Relaxed structures from a DFT study of a C vacancy near the interface of SiO2 on the polar faces of 4H-SiC

They can include metastable forms and reference structures, such as a clean host or a free molecule. Learned potentials proposed many of the starting structures, and made any amorphous part.

A periodic cell (C181H16O126Si240, charge +1, net moment 1 μB), relaxed in HSE06:
563
Lattice="10.6704 11.089 0 -11.524 11.089 0 -0.8096 0.6209 25.9901" pbc="T T T"
C 4.055 4.634 0.511
C 3.629 15.727 0.516
C -7.934 7.629 0.638
C 3.165 7.628 0.633
C 0.969 5.307 0.732
C -4.945 6.868 0.715
C 6.151 6.865 0.713
C -2.825 9.035 0.717
C 8.269 9.036 0.712
C -3.563 12.139 0.748
C 7.536 12.142 0.741
C -6.588 12.722 0.659
C 4.505 12.728 0.663
C 0.539 16.393 0.737
C 1.886 2.385 0.775
C -1.083 3.058 0.803
C -1.912 6.076 0.811
C 0.183 8.296 0.818
C -5.794 9.82 0.795
C 5.303 9.822 0.796
C -8.782 10.565 0.774
C 2.316 10.567 0.776
C -0.674 11.207 0.784
C 10.422 11.208 0.779
C 1.457 13.475 0.778
C -1.514 14.145 0.807
C -4.495 14.983 0.794
C 6.604 14.985 0.789
C -2.343 17.16 0.821
C -0.248 19.383 0.818
Si 2.751 5.855 1.179
Si -7.897 13.988 1.243
Si 3.198 13.992 1.246
Si 2.321 16.946 1.181
Si -6.225 8.09 1.341
Si 4.873 8.09 1.34
Si -4.065 10.331 1.283
Si 7.032 10.332 1.281
Si -5.793 16.221 1.302
Si 5.307 16.224 1.302
Si 0.607 3.585 1.396
Si -2.36 4.327 1.395
Si -0.226 6.59 1.446
Si -3.245 7.326 1.357
Si 1.895 8.824 1.354
Si -1.117 9.504 1.391
Si -7.065 11.046 1.373
Si 4.032 11.049 1.374
Si -10.067 11.755 1.393
Si 1.03 11.755 1.396
Si -4.93 13.268 1.365
Si 6.169 13.271 1.36
Si 0.176 14.672 1.4
Si -2.791 15.413 1.405
Si -0.656 17.678 1.449
Si -3.675 18.414 1.358
Si 1.465 19.913 1.355
Si -1.546 20.594 1.387
Si -1.893 12.458 1.514
Si 9.205 12.46 1.508
C 2.751 5.847 3.133
C 2.321 16.937 3.133
C -3.222 7.324 3.241
C -6.222 8.077 3.225
C 4.876 8.076 3.226
C 1.906 8.81 3.243
C -4.064 10.317 3.202
C 7.033 10.317 3.201
C 6.167 13.245 3.245
C -7.903 13.99 3.171
C 3.192 13.992 3.172
C -5.799 16.204 3.205
C 5.299 16.206 3.202
C -3.651 18.413 3.243
C 1.476 19.898 3.242
C 0.62 3.614 3.273
C -2.361 4.364 3.268
C -0.22 6.577 3.299
C -1.098 9.526 3.272
C -7.063 11.04 3.252
C 4.034 11.041 3.253
C -10.057 11.761 3.272
C 1.041 11.761 3.275
C -1.923 12.481 3.348
C 9.175 12.481 3.342
C -4.931 13.244 3.251
C 0.19 14.702 3.277
C -2.791 15.45 3.277
C -0.651 17.665 3.302
C -1.527 20.614 3.269
Si 2.342 4.13 3.826
Si 4.447 6.346 3.83
Si -4.507 8.577 3.839
Si 6.589 8.576 3.841
Si 4.882 14.482 3.845
Si 1.912 15.221 3.825
Si 4.019 17.435 3.826
Si 0.21 1.9 3.926
Si -0.652 4.849 3.896
Si -3.661 5.6 3.856
Si 1.498 7.077 3.857
Si -1.516 7.808 3.893
Si -7.493 9.311 3.871
Si 3.606 9.312 3.872
Si 0.619 10.03 3.888
Si -2.373 10.754 3.907
Si 8.724 10.755 3.905
Si -5.355 11.522 3.869
Si 5.744 11.523 3.866
Si -8.34 12.272 3.863
Si 2.757 12.273 3.863
Si -0.217 12.988 3.931
Si -3.228 13.726 3.9
Si 7.872 13.729 3.891
Si -6.216 14.48 3.851
Si -1.082 15.937 3.9
Si -4.09 16.688 3.861
Si 1.068 18.166 3.857
Si -1.946 18.897 3.895
Si 0.189 21.119 3.886
C 2.345 4.13 5.739
C -3.656 5.601 5.748
C 4.454 6.349 5.737
C -4.509 8.571 5.739
C 6.588 8.57 5.743
C 4.886 14.476 5.744
C 1.914 15.222 5.736
C 4.024 17.438 5.731
C 0.201 1.901 5.8
C -0.652 4.855 5.774
C 1.497 7.079 5.755
C -1.512 7.811 5.775
C -7.492 9.309 5.765
C 3.609 9.31 5.769
C 0.624 10.033 5.784
C -2.373 10.758 5.787
C 8.721 10.758 5.786
C -5.355 11.51 5.761
C 5.744 11.512 5.76
C -8.34 12.266 5.766
C 2.758 12.268 5.767
C -0.224 12.989 5.806
C -3.227 13.725 5.78
C 7.873 13.728 5.77
C -6.211 14.475 5.753
C -1.083 15.942 5.779
C -4.084 16.689 5.755
C 1.065 18.167 5.753
C -1.943 18.9 5.778
C 0.192 21.122 5.781
Si 0.642 3.633 6.38
Si -2.368 4.368 6.369
Si 2.764 5.847 6.386
Si -0.214 6.583 6.371
Si -3.234 7.333 6.36
Si -6.214 8.072 6.371
Si 4.885 8.072 6.376
Si 1.91 8.802 6.394
Si -1.086 9.534 6.401
Si -4.083 10.282 6.398
Si 7.013 10.281 6.398
Si -7.061 11.03 6.393
Si 4.039 11.032 6.389
Si -10.042 11.761 6.405
Si 1.058 11.76 6.408
Si -1.945 12.487 6.389
Si 9.153 12.489 6.383
Si -4.938 13.23 6.382
Si 6.163 13.235 6.368
Si -7.91 13.985 6.39
Si 3.184 13.992 6.379
Si 0.213 14.723 6.383
Si -2.798 15.454 6.378
Si -5.795 16.205 6.367
Si 5.301 16.207 6.357
Si 2.335 16.939 6.383
Si -0.645 17.672 6.374
Si -3.662 18.42 6.368
Si 1.479 19.891 6.392
Si -1.515 20.624 6.402
C -2.362 4.365 8.247
C -5.372 5.12 8.242
C -0.206 6.588 8.248
C -3.234 7.339 8.236
C -3.666 18.426 8.248
C 0.648 3.631 8.258
C 2.762 5.845 8.286
C -6.211 8.07 8.267
C 4.886 8.071 8.28
C -9.192 8.802 8.283
C 1.914 8.802 8.292
C -1.081 9.539 8.287
C -4.081 10.285 8.29
C 7.011 10.285 8.297
C -7.062 11.025 8.29
C 4.04 11.033 8.295
C -10.044 11.762 8.295
C 1.06 11.762 8.305
C -1.943 12.484 8.262
C 9.151 12.484 8.257
C -4.94 13.219 8.266
C 6.162 13.228 8.25
C -7.908 13.977 8.29
C 3.185 13.989 8.276
C 0.22 14.723 8.262
C -2.793 15.451 8.258
C -5.797 16.207 8.254
C 2.332 16.938 8.283
C -0.641 17.676 8.252
C -1.515 20.628 8.288
Si -1.054 3.11 8.843
Si -1.931 6.123 8.818
Si -4.532 14.95 8.842
Si 6.57 14.961 8.823
Si -2.363 17.208 8.83
Si 1.055 5.347 8.909
Si -4.933 6.839 8.884
Si -7.908 7.573 8.916
Si 3.191 7.564 8.925
Si 0.203 8.305 8.904
Si -2.798 9.05 8.901
Si -5.787 9.789 8.922
Si 5.307 9.789 8.925
Si -8.764 10.526 8.917
Si 2.341 10.525 8.918
Si -11.76 11.27 8.907
Si -0.662 11.269 8.907
Si -3.645 12.011 8.919
Si 7.45 12.015 8.908
Si -6.638 12.742 8.942
Si 4.462 12.77 8.906
Si -9.612 13.491 8.924
Si 1.487 13.499 8.921
Si -1.482 14.199 8.851
Si -7.488 15.697 8.922
Si 3.606 15.707 8.916
Si 0.626 16.442 8.911
Si -5.362 17.925 8.902
Si -0.229 19.394 8.903
Si -3.228 20.138 8.906
C -1.044 3.094 10.703
C -1.93 6.128 10.664
C -1.467 14.184 10.713
C -4.54 14.939 10.693
C 6.563 14.956 10.674
C -2.366 17.214 10.68
C 1.053 5.338 10.818
C -4.931 6.836 10.78
C -7.904 7.572 10.822
C 3.195 7.556 10.834
C 0.208 8.3 10.797
C -2.796 9.047 10.794
C -5.783 9.787 10.826
C -8.768 10.525 10.806
C 2.355 10.526 10.836
C -11.767 11.275 10.799
C -0.657 11.274 10.799
C -3.634 12.013 10.831
C 7.449 12.019 10.823
C 4.466 12.788 10.826
C -9.614 13.495 10.829
C 1.488 13.503 10.83
C -7.484 15.692 10.83
C 3.609 15.704 10.83
C 0.625 16.437 10.82
C -5.369 17.929 10.807
C -0.237 19.387 10.795
C -3.236 20.138 10.804
C 5.297 9.798 10.861
C -6.637 12.736 10.871
Si -2.357 4.363 11.079
Si -2.792 15.444 11.096
Si -1.507 1.429 11.447
Si -5.326 5.103 11.383
Si -0.254 6.559 11.388
Si -3.213 7.302 11.379
Si -9.202 8.802 11.42
Si 1.914 8.778 11.44
Si -1.079 9.541 11.39
Si -4.071 10.281 11.439
Si 7.021 10.288 11.433
Si 4.047 11.078 11.374
Si -10.051 11.762 11.407
Si 1.055 11.768 11.39
Si 6.194 13.283 11.423
Si -5.755 16.179 11.4
Si -0.688 17.653 11.399
Si -3.649 18.389 11.396
Si -1.514 20.634 11.394
Si 0.604 3.615 11.451
Si 2.762 5.826 11.46
Si -6.195 8.065 11.461
Si 4.879 8.057 11.501
Si -7.072 10.997 11.483
Si -1.925 12.516 11.457
Si -4.912 13.25 11.454
Si -7.919 13.98 11.501
Si 3.169 14.001 11.506
Si 0.179 14.717 11.452
Si 2.335 16.941 11.454
C -2.359 4.339 12.802
C -2.783 15.422 12.82
O 4.153 11.362 13.159
C 1.092 11.727 13.235
C -5.282 5.087 13.263
C -0.301 6.509 13.284
C -3.197 7.265 13.272
C 1.858 8.726 13.315
C -9.226 8.795 13.294
C -1.076 9.548 13.258
C -4.066 10.275 13.326
C 6.967 10.288 13.33
C -10.052 11.757 13.264
C -5.706 16.149 13.284
C -0.718 17.619 13.3
C -3.639 18.359 13.292
C -1.528 20.647 13.264
C -1.524 1.448 13.425
C 0.556 3.608 13.4
C 2.773 5.819 13.365
C -6.177 8.056 13.401
C -7.073 10.972 13.407
C -1.909 12.533 13.446
C -4.888 13.25 13.386
C 6.206 13.303 13.365
C 0.147 14.712 13.4
C 2.356 16.949 13.358
C 4.889 8.022 13.46
C -7.937 13.987 13.459
C 3.153 13.997 13.511
Si -0.906 4.781 13.832
Si -3.457 5.437 13.781
Si -1.503 7.801 13.832
Si -1.329 15.877 13.845
Si -3.887 16.515 13.801
Si -1.939 18.9 13.847
Si -2.728 2.893 13.863
Si -6.544 6.305 13.917
Si 1.39 6.999 13.908
Si -10.49 10.041 13.885
Si 0.625 10.008 13.861
Si -2.357 10.766 13.93
Si 8.713 10.778 13.927
Si 5.771 11.594 13.908
Si -3.156 13.962 13.881
Si 0.989 18.162 13.898
Si 0.22 1.859 13.992
Si 2.242 4.151 14.039
Si 4.537 6.241 13.952
Si -4.43 8.523 13.953
Si 6.637 8.513 13.982
Si -7.543 9.212 14.034
Si -5.346 11.504 13.973
Si -8.365 12.219 13.965
Si -0.157 12.956 13.979
Si -6.169 14.474 13.964
Si 4.925 14.525 13.973
Si 2.697 12.226 14.068
Si 1.811 15.299 14.053
Si 3.447 8.974 14.272
C -2.377 4.405 15.121
C -2.796 15.489 15.137
H 0.832 18.231 15.346
H 1.233 7.022 15.36
O -6.31 6.162 15.543
O -1.546 7.928 15.459
O -10.443 10.204 15.529
O 0.752 10.195 15.494
O 5.385 11.553 15.475
O -1.994 19.036 15.475
O 4.726 6.073 15.583
O -4.095 8.55 15.579
O 6.978 8.561 15.602
O -7.767 8.931 15.649
O -2.34 10.494 15.557
O 8.699 10.515 15.553
O -5.441 11.496 15.589
O -8.582 12.102 15.594
O 0.194 12.764 15.623
O -6.004 14.662 15.594
O 5.107 14.728 15.598
O 0.415 1.641 15.651
O 1.977 4.388 15.657
O 1.542 15.583 15.663
O 3.181 8.526 15.808
Si -2.599 8.983 16.114
Si 1.326 11.614 16.071
Si -3.044 20.091 16.127
H -2.393 4.44 16.206
Si -10.006 11.619 16.224
H -2.811 15.528 16.222
Si -6.382 15.914 16.543
Si 4.753 16.016 16.521
H -0.751 1.732 17.058
Si 2.34 4.921 17.146
Si -8.004 8.241 17.113
Si 5.646 11.772 17.073
H -1.027 12.865 17.114
Si 1.962 16.229 17.099
O 2.018 17.839 17.089
Si -5.272 11.806 17.154
O 2.291 6.524 17.3
Si 2.932 8 17.316
O 6.936 12.715 17.274
O -4.022 12.813 17.311
O -7.676 15.508 17.42
O 3.44 15.646 17.384
O -4.845 5.306 17.656
O -2.335 8.907 17.674
O 5.83 10.292 17.709
O 1.496 11.439 17.676
O -6.597 12.538 17.744
O 4.348 12.541 17.673
O -5.306 16.308 17.672
O -2.776 20.044 17.69
O -6.541 8.163 17.78
O -9.885 11.477 17.824
O -1.164 1.48 17.893
O -5.019 10.378 17.888
O -1.448 12.632 17.947
O 4.385 8.029 18.006
O 1.917 8.937 18.146
O -8.995 9.095 18.062
O 1.447 4.282 18.324
Si 8.091 13.166 18.33
O 1.075 15.684 18.333
O -2.485 3.705 18.425
Si -2.874 13.224 18.373
O -2.799 14.85 18.492
Si 5.504 8.994 18.643
O -2.159 6.42 18.673
Si -5.503 9.03 18.651
O -2.588 17.552 18.688
Si -2.68 7.941 18.916
Si -9.612 10.305 18.945
Si 1.499 10.308 18.892
Si -3.147 19.059 18.915
O -4.762 19.133 18.967
O -4.288 8.044 19.057
Si 4.092 13.293 19.101
Si -5.218 5.011 19.247
Si -6.929 13.236 19.173
O 2.543 13.694 19.284
O 5.053 14.541 19.335
Si -5.661 16.076 19.276
Si -2.412 4.994 19.418
O -8.495 13.561 19.372
O -6.033 14.522 19.466
Si -2.831 16.144 19.47
O 0.064 10.187 19.615
Si 1.872 3.53 19.706
O 7.689 12.495 19.745
Si 1.446 14.807 19.66
O -0.352 21.081 19.657
O -3.311 12.531 19.767
H -6.716 16.96 19.76
H 4.407 16.979 19.762
O -6.239 9.47 20.004
O 4.961 9.567 20.036
O -3.863 5.164 20.118
O 2.562 10.61 20.091
O -4.302 16.298 20.123
O -1.954 8.561 20.202
O -8.569 10.635 20.162
O 4.549 12.234 20.217
O 0.097 14.095 20.191
O -2.497 19.664 20.246
O 0.542 2.812 20.283
O -6.475 12.155 20.268
O -1.268 4.739 20.519
O -1.747 15.925 20.639
Si -7.017 10.7 20.677
Si 4.084 10.76 20.653
Si -0.97 9.705 20.772
Si -1.449 20.759 20.801
O 2.385 4.57 20.869
O 2.002 15.749 20.882
Si -0.533 3.513 21.285
O -1.868 10.935 21.315
O 9.221 10.958 21.275
Si -2.844 12.231 21.279
Si 8.199 12.216 21.25
Si -0.948 14.677 21.297
O -1.635 2.434 21.727
O 1.058 6.653 21.749
O -1.974 13.525 21.739
O 0.62 17.785 21.769
O -0.165 9.006 21.995
O -0.692 20.093 22.068
Si 1.624 5.191 22.168
O -6.565 10.634 22.231
O 4.469 10.716 22.221
O -4.176 12.011 22.195
O 6.885 11.99 22.183
Si 1.22 16.335 22.184
O 0.358 4.19 22.478
O -0.02 15.303 22.489
Si 0.222 7.629 22.731
Si -0.24 18.723 22.768
Si -5.471 11.513 23.062
Si 5.599 11.524 23.071
O -1.11 6.813 23.213
O -1.555 17.876 23.228
O 2.512 5.433 23.502
O 2.099 16.585 23.517
O -6.314 12.641 23.823
O 4.799 12.665 23.856
O 1.172 7.918 24.016
O 0.714 19.019 24.048
O -2.262 4.481 24.132
O -2.697 15.552 24.131
O 3.692 14.796 24.245
O -1.333 2.049 24.339
O -6.029 6.003 24.327
O -7.169 8.193 24.289
O 3.941 8.209 24.285
O -4.427 8.254 24.306
O 6.146 10.642 24.294
O -4.921 10.664 24.308
O -1.776 13.123 24.344
O -7.369 14.788 24.254
O -6.472 17.096 24.316
O -4.846 19.335 24.306
O -8.722 10.126 24.353
O 2.374 10.127 24.355
O -2.38 10.376 24.365
O -11.103 11.257 24.354
O -0.003 11.26 24.355
O -8.9 12.683 24.388
O 2.199 12.681 24.388
O -2.827 21.487 24.356
Si -1.497 5.898 24.485
Si -1.936 16.965 24.498
Si -7.853 16.253 24.61
Si 3.248 16.269 24.62
Si -5.787 7.523 24.838
Si 5.312 7.521 24.835
Si -8.664 8.572 24.778
Si 2.441 8.572 24.771
Si 7.307 9.68 24.847
Si -7.437 13.288 24.761
Si 3.651 13.301 24.769
Si -3.78 9.678 24.854
Si -9.602 11.333 24.922
Si 1.496 11.333 24.924
Si -1.467 11.634 24.912
Si 9.627 11.643 24.906
Si -2.296 3.137 25.068
Si -2.734 14.214 25.074
O -0.093 5.681 25.309
O -0.528 16.757 25.317
O -2.529 6.787 25.371
O -4.086 13.241 25.364
O 7.028 13.238 25.357
O -2.971 17.854 25.38
H 0.994 3.013 25.671
H -0.648 8.872 25.714
H -6.633 10.453 25.692
H 4.462 10.455 25.694
H 0.564 14.103 25.674
H -5.275 15.589 25.689
H 5.823 15.593 25.685
H -1.076 19.958 25.714
